Relaxed crystal structures

AcH3 (Fm-3m), relaxed in r2SCAN+rVV10:
{"group": "Fm-3m", "cell": {"a": 5.794}, "sites": [["Ac", "4a", 0, 0, 0], ["H", "4b", 0.5, 0.5, 0.5], ["H", "8c", 0.25, 0.25, 0.25]]}

CsAcTe2 (Fm-3m), relaxed in r2SCAN+rVV10:
{"group": "Fm-3m", "cell": {"a": 8.39}, "sites": [["Ac", "4a", 0, 0, 0], ["Cs", "4b", 0.5, 0.5, 0.5], ["Te", "8c", 0.25, 0.25, 0.25]]}

KAcPb2 (Fm-3m), relaxed in r2SCAN+rVV10:
{"group": "Fm-3m", "cell": {"a": 8.237}, "sites": [["Ac", "4a", 0, 0, 0], ["K", "4b", 0.5, 0.5, 0.5], ["Pb", "8c", 0.25, 0.25, 0.25]]}

BaAcTl2 (Fm-3m), relaxed in r2SCAN+rVV10:
{"group": "Fm-3m", "cell": {"a": 8.311}, "sites": [["Ac", "4a", 0, 0, 0], ["Ba", "4b", 0.5, 0.5, 0.5], ["Tl", "8c", 0.25, 0.25, 0.25]]}

Ba2AcPb (Fm-3m), relaxed in r2SCAN+rVV10:
{"group": "Fm-3m", "cell": {"a": 8.782}, "sites": [["Ac", "4a", 0, 0, 0], ["Pb", "4b", 0.5, 0.5, 0.5], ["Ba", "8c", 0.25, 0.25, 0.25]]}

AcAuH2 (Fm-3m), relaxed in r2SCAN+rVV10:
{"group": "Fm-3m", "cell": {"a": 6.366}, "sites": [["Ac", "4a", 0, 0, 0], ["Au", "4b", 0.5, 0.5, 0.5], ["H", "8c", 0.25, 0.25, 0.25]]}

AcInTe2 (Fm-3m), relaxed in r2SCAN+rVV10:
{"group": "Fm-3m", "cell": {"a": 8.048}, "sites": [["Ac", "4a", 0, 0, 0], ["In", "4b", 0.5, 0.5, 0.5], ["Te", "8c", 0.25, 0.25, 0.25]]}

LiAcTe2 (Fm-3m), relaxed in r2SCAN+rVV10:
{"group": "Fm-3m", "cell": {"a": 7.897}, "sites": [["Ac", "4a", 0, 0, 0], ["Li", "4b", 0.5, 0.5, 0.5], ["Te", "8c", 0.25, 0.25, 0.25]]}
